Relaxed point defects in MgSiSc8S10 (P-1)

Each is one defect in a periodic cell, named by the atoms that it adds and removes. Nearby atoms may have rearranged, and its site needn't be the most stable one. Unless it was free, the lattice is the bulk crystal's, which may come from another functional.

One interstitial He atom (HeMg3S30Sc24Si3), relaxed in r2SCAN with the lattice free:
61
Lattice="-3.2275 -5.1599 -7.6741 -5.3752 -2.8901 7.6879 -5.3353 10.893 -7.6923" pbc="T T T"
S -7.493 4.568 -13.276
Sc -9.615 5.187 -11.922
Sc -6.396 3.461 -11.176
Sc -6.436 0.04 -9.816
S -8.519 4.081 -9.821
Sc -7.488 6.392 -9.163
S -5.404 2.357 -9.067
Sc -10.683 4.596 -8.375
S -6.371 8.614 -8.359
S -8.541 0.589 -8.344
Si -5.342 -1.12 -7.701
Mg -7.475 2.891 -7.705
S -6.417 5.195 -7.068
Sc -10.704 1.157 -7.022
Sc -4.264 1.175 -7.03
S -5.25 -4.605 -6.356
Sc -7.465 -0.609 -6.253
S -9.548 3.419 -6.343
Sc -5.301 7.418 -6.262
Sc -4.255 -2.274 -5.582
S -6.431 1.699 -5.594
Sc -8.53 5.743 -5.592
He -7.486 -3.971 -4.921
S -9.644 0.032 -4.9
S -3.207 0.051 -4.905
S -7.481 8.069 -4.912
S -6.317 -1.625 -4.193
Sc -8.557 2.315 -4.238
S -10.605 6.364 -4.208
S -4.171 6.384 -4.211
S -9.752 -3.475 -3.503
S -3.288 -3.465 -3.521
Sc -5.328 0.601 -3.489
S -7.563 4.558 -3.534
S -6.396 -5.182 -2.79
S -10.684 2.852 -2.826
S -4.247 2.875 -2.83
Sc -5.359 -2.838 -2.136
S -7.46 1.212 -2.139
Sc -9.637 5.177 -2.148
Sc -8.593 -4.517 -1.463
Sc -6.434 3.528 -1.488
S -4.341 -0.515 -1.38
S -8.611 7.496 -1.392
S -7.474 -2.294 -0.663
Sc -9.629 1.73 -0.702
Sc -3.189 1.748 -0.705
Mg -8.569 -8.025 -0.02
Si -4.276 -3.997 -0.019
Mg -6.417 0.015 -0.027
Si -8.554 4.025 -0.027
S -7.52 -5.718 0.628
S -5.371 2.341 0.587
Sc -3.199 -1.703 0.653
S -8.486 0.547 1.335
Sc -6.406 -3.501 1.431
S -5.381 -1.205 2.086
Sc -7.473 2.871 2.094
Sc -7.497 -0.559 3.446
Sc -4.272 -2.291 4.194
S -6.396 -1.665 5.546
